Relaxed point defects in Cd2SnGeP4 (I-4)

Each is one defect in a periodic cell, named by the atoms that it adds and removes. Nearby atoms may have rearranged, and its site needn't be the most stable one. Unless it was free, the lattice is the bulk crystal's, which may come from another functional.

One interstitial Sn atom (Cd12Ge6P24Sn7, charge +4), loosely relaxed in r2SCAN+rVV10:
49
Lattice="2.9111 -8.7332 -5.5922 2.9111 8.7332 -5.5922 8.7332 -2.9111 5.5922" pbc="T T T"
Cd 5.837 -2.916 -8.451
Ge 8.494 -0.042 -8.415
Cd 5.792 2.866 -8.427
P 4.279 1.359 -7.064
P 4.408 -4.401 -6.957
P 7.266 -1.375 -7.032
Sn 5.794 5.634 -5.795
Sn 5.877 -5.821 -5.558
Cd 8.699 -2.871 -5.6
Sn 5.773 0.013 -5.599
Cd 2.925 2.935 -5.615
Cd 2.986 -2.898 -5.526
Cd 2.911 8.524 -5.549
Sn 11.643 -0.034 -5.367
P 4.404 -7.362 -4.231
P 7.201 1.516 -4.193
P 4.506 4.292 -4.161
P 7.197 -4.28 -4.124
P 12.908 -4.341 -4.109
P 10.262 -1.604 -4.075
P 4.52 -1.521 -4.083
Sn 8.775 -8.813 -3.067
Ge 5.855 2.893 -2.89
Cd 8.665 5.532 -2.871
Ge 5.86 -2.915 -2.826
Ge 11.648 -2.912 -2.757
Cd 2.929 -0.016 -2.802
Cd 8.714 0.004 -2.817
Ge 11.649 2.886 -2.797
Cd 8.809 -5.557 -2.707
P 4.514 -4.338 -1.582
P 10.308 -10.003 -1.45
P 7.229 -7.535 -1.548
P 1.394 -1.592 -1.51
P 7.264 -1.632 -1.477
P 10.272 1.542 -1.505
P 4.417 1.645 -1.545
P 7.087 4.231 -1.446
P 10.37 -4.197 -1.325
Cd 5.732 -0.054 -0.394
Sn 8.761 2.964 -0.151
Cd 5.824 -5.741 0.031
Sn 8.805 -2.848 0.052
P 7.479 -4.467 1.414
P 4.078 -1.444 1.434
P 10.104 -7.15 1.473
P 10.156 -1.334 1.495
P 7.564 1.487 1.61
Ge 8.987 0.064 2.888

One interstitial Sn atom (Cd12Ge6P24Sn7, charge +2), loosely relaxed in r2SCAN+rVV10:
49
Lattice="2.9111 -8.7332 -5.5922 2.9111 8.7332 -5.5922 8.7332 -2.9111 5.5922" pbc="T T T"
Cd 5.915 -2.609 -8.039
P 4.521 1.126 -7.279
P 4.198 -4.561 -7.016
P 7.566 -1.236 -6.883
Cd 3.255 2.743 -6.032
Sn 5.83 -5.86 -5.6
Sn 11.567 -0.01 -5.575
Cd 8.757 -2.97 -5.464
Sn 5.882 -0.011 -5.519
Cd 2.889 8.649 -5.543
P 4.477 -7.392 -4.17
P 4.45 4.283 -4.177
P 12.907 -4.374 -4.142
P 7.117 -4.313 -4.11
P 4.479 -1.546 -4.139
P 10.288 -1.54 -4.064
P 7.165 1.588 -4.112
Cd 2.976 -5.765 -2.911
Ge 5.852 -8.689 -2.82
Cd 8.73 -5.814 -2.79
Ge 11.611 -2.969 -2.821
Ge 5.791 -2.926 -2.797
Cd 2.911 -0.005 -2.817
Cd 8.682 -0.015 -2.774
Ge 5.751 2.876 -2.83
P 7.049 4.341 -1.589
P 7.203 -7.369 -1.473
P 10.262 -4.259 -1.46
P 4.412 -4.245 -1.463
P 1.323 -1.55 -1.524
P 7.154 -1.582 -1.472
P 4.435 1.549 -1.477
P 10.248 1.586 -1.499
P 10.124 -10.22 -1.366
Sn 8.521 2.993 -0.151
Sn 2.864 -2.856 -0.072
Cd 5.806 -5.809 -0.034
Cd 11.62 -5.802 0.013
Sn 8.708 -2.911 -0.048
Cd 5.8 -0.022 -0.011
P 10.042 -7.206 1.428
P 7.38 -4.445 1.423
P 4.197 -1.364 1.427
Sn 10.472 1.358 1.394
P 10.046 -1.372 1.457
P 7.352 1.35 1.468
Ge 8.716 -5.819 2.73
Cd 5.772 -2.921 2.683
Ge 8.538 -0.174 2.905

One interstitial Sn atom (Cd12Ge6P24Sn7, charge +3, atomic moments summing to 0.6 μB), loosely relaxed in r2SCAN+rVV10:
49
Lattice="2.9111 -8.7332 -5.5922 2.9111 8.7332 -5.5922 8.7332 -2.9111 5.5922" pbc="T T T"
Cd 5.955 -2.612 -8.094
P 4.513 1.125 -7.271
P 4.207 -4.554 -7.049
P 7.555 -1.228 -6.892
Cd 3.25 2.747 -6.031
Sn 5.828 -5.864 -5.606
Sn 11.558 -0.01 -5.556
Cd 8.741 -2.966 -5.46
Sn 5.879 -0.009 -5.506
Cd 2.906 8.65 -5.546
P 4.467 -7.384 -4.165
P 12.907 -4.396 -4.178
P 4.443 4.288 -4.195
P 7.113 -4.321 -4.113
P 4.485 -1.56 -4.141
P 10.302 -1.567 -4.058
P 7.175 1.592 -4.106
Cd 2.974 -5.763 -2.892
Ge 5.85 -8.677 -2.822
Cd 8.724 -5.82 -2.792
Ge 11.615 -2.995 -2.805
Ge 5.791 -2.934 -2.793
Cd 2.925 -0.003 -2.832
Cd 8.682 -0.036 -2.777
Ge 5.744 2.876 -2.829
P 7.034 4.361 -1.601
P 7.206 -7.37 -1.466
P 10.256 -4.274 -1.455
P 4.416 -4.248 -1.456
P 7.147 -1.581 -1.471
P 1.33 -1.538 -1.535
P 4.436 1.545 -1.479
P 10.238 1.599 -1.489
P 10.111 -10.225 -1.341
Sn 8.501 3.004 -0.175
Sn 8.703 -2.908 -0.057
Sn 2.876 -2.838 -0.083
Cd 5.812 -5.803 -0.032
Cd 11.62 -5.801 0.014
Cd 5.809 -0.012 -0.009
P 10.052 -7.216 1.433
P 7.391 -4.443 1.429
P 4.205 -1.361 1.434
Sn 10.461 1.346 1.398
P 10.016 -1.356 1.495
P 7.375 1.351 1.467
Ge 8.734 -5.814 2.73
Cd 5.783 -2.914 2.68
Ge 8.511 -0.17 2.94

Cd in place of one P atom (Cd13Ge6P23Sn6, charge -1), relaxed in r2SCAN+rVV10:
48
Lattice="2.9111 -8.7332 -5.5922 2.9111 8.7332 -5.5922 8.7332 -2.9111 5.5922" pbc="T T T"
Cd 5.935 -2.851 -8.444
Ge 8.733 -0.022 -8.238
Cd 5.476 2.964 -8.219
P 4.324 -4.38 -7.185
P 7.452 -1.473 -6.926
P 4.233 1.216 -6.905
Sn 5.772 -5.83 -5.696
Cd 14.282 -2.874 -5.715
Cd 2.978 -2.91 -5.622
Sn 5.902 -0.08 -5.551
Cd 2.904 2.938 -5.554
Cd 8.836 -2.993 -5.473
P 7.161 -4.331 -4.153
P 7.242 1.527 -4.166
P 4.548 4.286 -4.175
P 12.97 -4.316 -4.146
P 4.493 -1.548 -4.092
P 10.395 -1.55 -4.077
Cd 4.269 -7.363 -4.048
Ge 5.901 2.911 -2.857
Cd 8.677 -5.881 -2.789
Ge 5.848 -2.966 -2.835
Ge 11.659 -2.977 -2.765
Cd 2.939 0.05 -2.775
Cd 8.768 -0.018 -2.789
P 10.2 -9.993 -1.602
P 4.452 -4.329 -1.529
P 10.246 -4.295 -1.467
P 7.176 -1.587 -1.475
P 10.299 1.599 -1.47
P 4.505 1.658 -1.532
P 7.245 4.271 -1.499
P 7.281 -7.485 -1.364
P 1.36 -1.488 -1.411
Sn 2.944 -2.91 -0.05
Cd 5.768 0.011 -0.056
Cd 5.891 -5.837 -0.043
Sn 8.748 -2.888 -0.025
Sn 8.714 2.896 -0.017
Sn 8.842 -8.725 0.081
P 7.383 -4.395 1.436
P 4.185 -1.327 1.413
P 7.351 1.366 1.408
P 10.082 -7.066 1.509
P 10.059 -1.348 1.463
Cd 5.759 -2.86 2.684
Ge 8.717 -5.721 2.812
Ge 8.736 0.075 2.753

Cd in place of one P atom (Cd13Ge6P23Sn6, charge -3), loosely relaxed in r2SCAN+rVV10:
48
Lattice="2.9111 -8.7332 -5.5922 2.9111 8.7332 -5.5922 8.7332 -2.9111 5.5922" pbc="T T T"
Cd 5.962 -2.88 -8.468
Ge 8.842 -0.215 -8.349
P 4.315 -4.346 -7.157
P 4.315 1.286 -7.046
P 7.432 -1.474 -6.936
Sn 5.793 -5.743 -5.654
Sn 5.852 -0.052 -5.586
Cd 2.937 2.916 -5.634
Cd 2.882 -2.976 -5.532
Cd 8.818 -2.992 -5.48
Cd 13.884 -2.565 -5.496
Cd 4.642 -7.851 -4.543
P 7.263 1.516 -4.2
P 4.58 4.28 -4.209
P 12.918 -4.361 -4.101
P 7.167 -4.291 -4.094
P 10.385 -1.563 -4.111
P 4.456 -1.522 -4.079
Cd 2.91 -6.168 -3.229
Ge 5.944 2.911 -2.873
Cd 8.904 5.501 -2.927
Cd 8.71 -5.886 -2.772
Ge 5.8 -2.941 -2.789
Cd 8.791 -0.012 -2.79
Ge 11.632 -2.981 -2.73
Cd 2.953 0.074 -2.649
P 10.088 -9.969 -1.771
P 4.262 -4.278 -1.644
P 7.143 -7.457 -1.467
P 7.156 -1.556 -1.459
P 10.342 1.604 -1.517
P 4.555 1.729 -1.493
P 7.267 4.236 -1.458
P 10.227 -4.273 -1.41
P 1.43 -0.961 -0.881
Cd 5.74 -5.752 -0.179
Sn 8.747 -8.69 -0.047
Sn 8.693 -2.894 0.02
Sn 2.939 -2.773 -0.021
Cd 5.716 -0.008 0.018
Sn 8.751 2.82 -0.03
P 7.526 -4.652 1.326
P 7.382 1.342 1.433
P 10.051 -7.286 1.485
P 10.106 -1.371 1.458
P 4.441 -1.59 1.568
Ge 8.786 0.047 2.764
Ge 9.021 -5.685 2.919

Cd in place of one P atom (Cd13Ge6P23Sn6, charge -2, atomic moments summing to 0.4 μB), relaxed in r2SCAN+rVV10:
48
Lattice="2.9111 -8.7332 -5.5922 2.9111 8.7332 -5.5922 8.7332 -2.9111 5.5922" pbc="T T T"
Cd 5.925 -2.844 -8.445
Ge 8.719 -0.029 -8.291
Cd 5.55 2.986 -8.269
P 4.312 -4.377 -7.189
P 7.45 -1.466 -6.935
P 4.244 1.248 -6.928
Sn 5.725 -5.824 -5.656
Cd 2.966 -2.922 -5.606
Sn 5.891 -0.071 -5.568
Cd 2.918 2.948 -5.559
Cd 8.832 -2.982 -5.473
P 7.165 -4.318 -4.15
P 12.966 -4.307 -4.16
P 7.241 1.525 -4.171
P 4.554 4.302 -4.175
P 4.493 -1.541 -4.091
P 10.399 -1.545 -4.082
Cd 4.245 -7.359 -4.036
Ge 5.898 2.912 -2.854
Cd 8.665 -5.885 -2.78
Ge 5.845 -2.964 -2.822
Ge 11.666 -2.969 -2.764
Cd 8.774 -0.013 -2.79
Cd 2.94 0.061 -2.761
P 10.233 -10.036 -1.591
P 4.438 -4.299 -1.501
P 10.247 -4.293 -1.467
P 7.176 -1.574 -1.473
P 10.292 1.603 -1.463
P 4.487 1.684 -1.514
P 7.244 4.264 -1.489
P 7.261 -7.505 -1.379
P 1.357 -1.496 -1.436
Cd 5.882 -5.845 -0.068
Cd 5.733 0.001 -0.052
Cd 11.454 5.834 -0.109
Sn 2.955 -2.868 -0.037
Sn 8.746 -2.886 -0.025
Sn 8.702 2.886 0.003
Sn 8.853 -8.738 0.053
P 7.378 -4.407 1.415
P 7.33 1.345 1.416
P 10.06 -7.083 1.501
P 4.225 -1.36 1.471
P 10.06 -1.342 1.458
Cd 5.792 -2.893 2.71
Ge 8.716 -5.734 2.79
Ge 8.723 0.06 2.758

Cd in place of one P atom (Cd13Ge6P23Sn6, charge -4, atomic moments summing to 0.5 μB), relaxed in r2SCAN+rVV10:
48
Lattice="2.9111 -8.7332 -5.5922 2.9111 8.7332 -5.5922 8.7332 -2.9111 5.5922" pbc="T T T"
Cd 5.993 -2.852 -8.514
Ge 8.855 -0.222 -8.351
P 4.325 -4.321 -7.19
P 4.302 1.263 -7.02
P 7.423 -1.457 -6.925
Sn 5.807 -5.725 -5.685
Cd 2.96 2.933 -5.615
Cd 2.886 -2.993 -5.519
Cd 8.847 -2.979 -5.514
Sn 5.809 -0.092 -5.54
Cd 13.864 -2.433 -5.422
Cd 4.657 -7.795 -4.508
P 4.621 4.333 -4.266
P 7.234 1.499 -4.187
P 7.203 -4.285 -4.139
P 12.917 -4.323 -4.116
P 10.378 -1.556 -4.095
P 4.412 -1.552 -4.003
Cd 2.9 -6.158 -3.192
Ge 5.923 2.94 -2.899
Cd 8.697 -5.884 -2.778
Ge 5.794 -3.033 -2.787
Cd 8.752 -0.031 -2.77
Ge 11.615 -2.989 -2.718
Cd 2.884 0.072 -2.607
P 10.08 -9.961 -1.791
P 4.388 -4.499 -1.671
P 7.192 -7.496 -1.464
P 7.137 -1.61 -1.455
P 10.339 1.587 -1.521
P 4.552 1.726 -1.522
P 7.281 4.241 -1.483
P 10.218 -4.288 -1.397
P 1.341 -0.851 -0.801
Sn 2.945 -2.751 -0.233
Cd 5.84 -5.834 -0.123
Sn 8.787 -8.708 -0.025
Sn 8.686 -2.906 0.04
Cd 5.711 -0.017 0.004
Sn 8.765 2.835 -0.043
P 7.549 -4.654 1.388
P 7.377 1.36 1.412
P 10.04 -7.269 1.522
P 4.378 -1.604 1.49
P 10.101 -1.354 1.451
Cd 5.956 -3.185 2.609
Ge 8.774 0.062 2.75
Ge 9.052 -5.669 2.996

Cd in place of one Ge atom (Cd13Ge5P24Sn6, charge -2), relaxed in r2SCAN+rVV10:
48
Lattice="2.9111 -8.7332 -5.5922 2.9111 8.7332 -5.5922 8.7332 -2.9111 5.5922" pbc="T T T"
Cd 5.83 -0.007 -11.163
Cd 5.87 -2.955 -8.412
Ge 8.738 -0.048 -8.383
Cd 5.774 2.921 -8.314
P 7.401 -1.415 -7.06
P 4.306 -4.49 -7.031
P 4.275 1.304 -6.999
Sn 5.782 -5.906 -5.552
Cd 2.923 -2.903 -5.594
Sn 5.903 -0.036 -5.621
Sn 5.733 5.855 -5.627
Cd 8.788 -2.904 -5.515
P 4.401 4.341 -4.264
P 7.25 1.45 -4.246
P 7.123 -4.291 -4.136
P 13.033 -4.288 -4.058
P 4.495 -1.521 -4.143
P 10.356 -1.513 -4.073
P 4.43 -7.376 -4.033
Cd 8.762 -5.817 -2.857
Ge 5.799 -2.917 -2.802
Ge 11.679 -2.915 -2.784
Cd 2.905 0.026 -2.808
Cd 8.693 -0.018 -2.839
Cd 5.829 2.905 -2.782
Ge 11.604 2.916 -2.821
Cd 8.758 5.811 -2.735
P 10.313 -10.053 -1.461
P 7.245 -7.418 -1.52
P 10.267 -4.243 -1.472
P 7.171 -1.569 -1.461
P 1.329 -1.53 -1.538
P 10.205 1.595 -1.522
P 4.428 -4.22 -1.446
P 4.344 1.476 -1.352
P 7.289 4.339 -1.34
Cd 5.836 -5.866 -0.065
Cd 11.601 0.058 -0.069
Sn 8.747 -8.736 -0.007
Sn 8.721 -2.897 -0.013
Sn 8.778 2.979 0.015
Cd 5.777 -0.022 0.051
P 7.372 -4.448 1.42
P 10.072 -1.346 1.429
P 7.44 1.372 1.431
P 10.067 -7.181 1.463
P 4.229 -1.435 1.484
Ge 8.759 0.022 2.792

Cd in place of one Ge atom (Cd13Ge5P24Sn6, charge -1, atomic moments summing to 0.6 μB), relaxed in r2SCAN+rVV10:
48
Lattice="2.9111 -8.7332 -5.5922 2.9111 8.7332 -5.5922 8.7332 -2.9111 5.5922" pbc="T T T"
Cd 5.831 -0.006 -11.164
Cd 5.88 -2.971 -8.392
Ge 8.732 -0.044 -8.378
Cd 5.774 2.925 -8.326
P 7.405 -1.417 -7.053
P 4.315 -4.494 -7.027
P 4.271 1.314 -7.014
Cd 2.925 -2.904 -5.593
Sn 5.881 -0.037 -5.627
Sn 5.779 -5.906 -5.532
Cd 8.783 -2.916 -5.517
P 7.238 1.485 -4.273
P 4.405 4.321 -4.296
P 7.132 -4.295 -4.134
P 13.047 -4.288 -4.053
P 4.494 -1.52 -4.143
P 10.347 -1.521 -4.082
P 4.425 -7.381 -4.031
Cd 8.76 -5.822 -2.852
Ge 5.81 -2.91 -2.809
Ge 11.672 -2.922 -2.774
Cd 2.898 0.013 -2.806
Cd 8.683 -0.006 -2.832
Cd 5.825 2.911 -2.738
Cd 8.776 5.826 -2.748
P 10.313 -10.052 -1.454
P 7.245 -7.421 -1.519
P 10.266 -4.252 -1.471
P 4.436 -4.221 -1.466
P 7.173 -1.559 -1.465
P 1.326 -1.537 -1.53
P 10.195 1.605 -1.52
P 4.327 1.479 -1.357
P 7.317 4.347 -1.352
Cd 5.848 -5.847 -0.085
Cd 11.576 0.03 -0.075
Sn 8.745 -8.735 -0.003
Sn 2.85 -2.877 -0.044
Sn 8.727 -2.897 -0.013
Cd 5.775 -0.023 0.045
Sn 8.777 2.976 0.045
P 7.372 -4.444 1.417
P 10.067 -1.349 1.441
P 7.432 1.363 1.433
P 10.069 -7.181 1.46
P 4.23 -1.428 1.486
Ge 8.697 -5.817 2.767
Ge 8.757 0.023 2.805

Cd in place of one Sn atom (Cd13Ge6P24Sn5, charge -2), relaxed in r2SCAN+rVV10:
48
Lattice="2.9111 -8.7332 -5.5922 2.9111 8.7332 -5.5922 8.7332 -2.9111 5.5922" pbc="T T T"
Cd 5.813 -0.001 -11.145
Cd 5.874 -2.89 -8.392
Ge 8.745 -0.063 -8.404
Cd 5.774 2.876 -8.373
P 4.286 -4.471 -7.064
P 7.365 -1.312 -7.098
P 4.256 1.322 -7.071
Sn 5.826 -5.823 -5.603
Cd 2.938 -2.889 -5.557
Cd 8.669 -2.872 -5.638
Cd 5.816 -0.003 -5.602
Sn 11.605 0.004 -5.59
Cd 2.941 2.877 -5.62
Sn 5.834 5.788 -5.598
Cd 8.716 2.86 -5.522
P 10.246 -1.534 -4.152
P 4.509 -7.364 -4.125
P 7.145 -4.278 -4.128
P 12.954 -4.27 -4.1
P 4.501 -1.562 -4.113
P 7.144 1.527 -4.1
P 4.5 4.257 -4.131
Cd 8.729 -5.811 -2.795
Ge 5.759 -2.935 -2.797
Ge 11.622 -2.844 -2.799
Cd 2.945 -0.052 -2.803
Cd 8.718 0.043 -2.797
Ge 5.887 2.908 -2.804
Ge 11.648 2.905 -2.786
Cd 8.731 5.82 -2.792
P 7.185 -7.396 -1.483
P 10.281 -4.244 -1.468
P 7.204 -1.61 -1.483
P 4.456 1.593 -1.482
P 10.268 -10.061 -1.447
P 4.453 -4.315 -1.44
P 1.365 -1.577 -1.433
P 10.283 1.584 -1.43
P 7.188 4.276 -1.426
Cd 5.85 0.005 -0.055
Sn 8.741 -2.915 -0.002
Sn 8.739 2.936 0.001
P 10.054 -7.189 1.447
P 4.291 -1.375 1.411
P 7.407 -4.452 1.47
P 10.081 -1.378 1.477
P 7.401 1.372 1.454
Ge 8.739 -0.002 2.795

Cd in place of one Sn atom (Cd13Ge6P24Sn5, charge -1, atomic moments summing to 0.6 μB), relaxed in r2SCAN+rVV10:
48
Lattice="2.9111 -8.7332 -5.5922 2.9111 8.7332 -5.5922 8.7332 -2.9111 5.5922" pbc="T T T"
Cd 5.816 0.004 -11.162
Cd 5.843 -2.909 -8.415
Cd 5.798 2.891 -8.401
P 4.285 -4.469 -7.061
P 7.334 -1.309 -7.136
P 4.282 1.324 -7.105
Sn 5.832 -5.819 -5.606
Cd 2.932 -2.897 -5.555
Cd 8.653 -2.852 -5.624
Cd 5.823 -0.002 -5.556
Sn 11.615 0.003 -5.597
Cd 2.945 2.86 -5.599
Sn 5.836 5.793 -5.591
Cd 8.727 2.869 -5.531
P 4.506 -7.361 -4.142
P 7.148 -4.27 -4.131
P 12.958 -4.268 -4.12
P 4.494 -1.568 -4.116
P 10.252 -1.522 -4.148
P 7.15 1.554 -4.102
P 4.507 4.249 -4.132
Ge 5.836 -8.777 -2.824
Cd 8.727 -5.814 -2.8
Ge 5.765 -2.934 -2.788
Ge 11.616 -2.872 -2.801
Cd 2.947 -0.054 -2.797
Cd 8.706 0.035 -2.79
Ge 5.879 2.914 -2.778
Ge 11.651 2.901 -2.771
P 10.271 -10.063 -1.456
P 7.184 -7.393 -1.483
P 10.275 -4.253 -1.465
P 7.2 -1.608 -1.477
P 4.458 1.587 -1.477
P 4.452 -4.31 -1.441
P 1.371 -1.58 -1.431
P 10.276 1.566 -1.432
P 7.188 4.297 -1.423
Sn 8.743 -2.917 0.006
Cd 5.846 0.002 -0.044
Sn 8.727 2.929 0.011
P 10.051 -7.188 1.448
P 4.291 -1.38 1.421
P 7.412 -4.46 1.472
P 10.084 -1.384 1.482
P 7.396 1.367 1.459
Cd 5.831 -2.914 2.795
Ge 8.741 0.001 2.799

Ge in place of one Cd atom (Cd11Ge7P24Sn6, charge +2), relaxed in r2SCAN+rVV10:
48
Lattice="2.9111 -8.7332 -5.5922 2.9111 8.7332 -5.5922 8.7332 -2.9111 5.5922" pbc="T T T"
Cd 5.864 -2.903 -8.39
Ge 8.695 -0.068 -8.387
Cd 5.77 2.93 -8.409
P 4.274 -4.46 -7.082
P 7.344 -1.36 -7.008
P 4.298 1.358 -7.049
Sn 5.806 -5.82 -5.662
Cd 8.698 -2.971 -5.558
Ge 14.549 -2.909 -5.59
Sn 5.802 0.004 -5.572
Cd 2.927 2.925 -5.594
Sn 11.602 0.013 -5.546
Sn 5.829 5.832 -5.54
P 4.378 -7.43 -4.214
P 13.083 -4.21 -4.21
P 7.095 -4.336 -4.104
P 10.277 -1.554 -4.132
P 4.453 -1.54 -4.116
P 7.161 1.543 -4.135
P 4.487 4.278 -4.118
Cd 8.737 -5.825 -2.806
Ge 5.793 -2.911 -2.799
Ge 11.677 -2.848 -2.818
Cd 2.924 0.031 -2.788
Cd 8.703 -0.007 -2.8
Ge 5.833 2.9 -2.8
Ge 11.573 2.957 -2.805
Cd 8.742 5.781 -2.777
P 7.178 -7.409 -1.505
P 10.321 -4.256 -1.533
P 4.396 -4.234 -1.485
P 7.181 -1.585 -1.469
P 4.472 1.563 -1.451
P 10.281 1.554 -1.487
P 10.345 -10.151 -1.37
P 1.296 -1.463 -1.379
P 7.189 4.237 -1.442
Sn 8.77 -2.911 -0.065
Cd 5.799 -5.819 -0.022
Cd 11.641 -5.806 -0.013
Cd 5.865 0.014 0.014
Sn 8.758 2.886 -0.042
P 7.389 -4.417 1.409
P 10.1 -1.393 1.432
P 10.049 -7.133 1.469
P 4.283 -1.361 1.491
P 7.441 1.368 1.502
Ge 8.803 -0.039 2.785

Ge in place of one Sn atom (Cd12Ge7P24Sn5, charge -2), loosely relaxed in r2SCAN+rVV10:
48
Lattice="2.9111 -8.7332 -5.5922 2.9111 8.7332 -5.5922 8.7332 -2.9111 5.5922" pbc="T T T"
Cd 5.806 0.05 -11.134
Cd 5.95 -2.754 -8.257
Cd 5.854 2.717 -8.306
P 4.295 -4.42 -7.093
P 7.369 -1.05 -7.004
P 4.348 1.206 -6.864
Cd 8.667 -2.776 -5.671
Sn 5.812 -5.778 -5.614
Cd 8.657 2.718 -5.605
Cd 2.95 2.902 -5.588
Cd 2.917 -2.947 -5.512
Ge 5.706 -0.236 -5.422
P 4.593 -7.384 -4.159
P 7.133 -4.212 -4.169
P 6.94 1.442 -4.194
P 13 -4.238 -4.056
P 10.321 -1.545 -4.117
P 4.463 4.369 -4.123
P 4.281 -1.538 -3.91
Ge 5.955 -8.894 -2.948
Cd 8.695 0.065 -2.897
Ge 5.835 2.97 -2.85
Cd 8.707 -5.764 -2.817
Ge 5.738 -2.929 -2.79
Ge 11.659 2.858 -2.8
Ge 11.661 -2.883 -2.712
Cd 2.792 0.067 -2.656
P 7.225 -7.425 -1.553
P 7.272 -1.631 -1.574
P 10.279 -10.061 -1.487
P 4.452 -4.341 -1.456
P 10.237 1.563 -1.46
P 4.456 1.651 -1.494
P 10.284 -4.27 -1.426
P 1.29 -1.612 -1.385
P 7.195 4.307 -1.445
Cd 5.96 0.045 -0.209
Sn 8.722 -8.738 -0.018
Sn 2.96 -2.922 -0.04
Sn 8.702 -2.947 0.004
Sn 8.759 2.984 0.009
P 4.482 -1.401 1.235
P 7.377 -4.561 1.424
P 7.383 1.421 1.421
P 10.098 -7.302 1.525
P 10.029 -1.352 1.457
Cd 5.86 -2.944 2.74
Ge 8.713 0.05 2.773

Sn in place of one Cd atom (Cd11Ge6P24Sn7, charge +2), relaxed in r2SCAN+rVV10:
48
Lattice="2.9111 -8.7332 -5.5922 2.9111 8.7332 -5.5922 8.7332 -2.9111 5.5922" pbc="T T T"
Cd 5.868 -2.931 -8.37
Ge 8.724 -0.058 -8.369
Cd 5.766 2.953 -8.374
P 4.271 -4.469 -7.062
P 7.35 -1.354 -7.024
P 4.295 1.347 -7.05
Sn 5.836 -5.8 -5.649
Cd 8.71 -2.949 -5.568
Sn 14.55 -2.912 -5.584
Sn 5.813 0.002 -5.578
Sn 11.594 0.025 -5.553
Cd 2.921 2.914 -5.595
Cd 8.715 2.911 -5.606
Sn 5.844 5.811 -5.549
P 4.46 -7.352 -4.131
P 7.125 -4.309 -4.109
P 12.995 -4.292 -4.135
P 10.285 -1.55 -4.132
P 4.47 -1.543 -4.126
P 7.163 1.541 -4.134
P 4.485 4.273 -4.128
Cd 8.737 -5.819 -2.802
Ge 5.808 -2.907 -2.799
Ge 11.646 -2.86 -2.791
Cd 2.947 0.038 -2.815
Cd 8.708 -0.006 -2.801
Ge 5.83 2.9 -2.806
Ge 11.58 2.923 -2.825
Cd 8.713 5.777 -2.808
P 10.269 -10.08 -1.452
P 7.182 -7.396 -1.491
P 10.295 -4.253 -1.502
P 4.426 -4.238 -1.476
P 7.184 -1.576 -1.467
P 1.366 -1.547 -1.46
P 4.471 1.567 -1.456
P 10.28 1.553 -1.48
P 7.18 4.243 -1.453
Sn 8.722 2.87 -0.052
Cd 11.643 -5.801 -0.008
Sn 8.75 -2.908 -0.046
Cd 5.853 0.009 0.006
P 7.388 -4.428 1.423
P 10.087 -1.388 1.441
P 10.056 -7.152 1.455
P 4.27 -1.358 1.472
P 7.417 1.369 1.489
Ge 8.792 -0.01 2.769
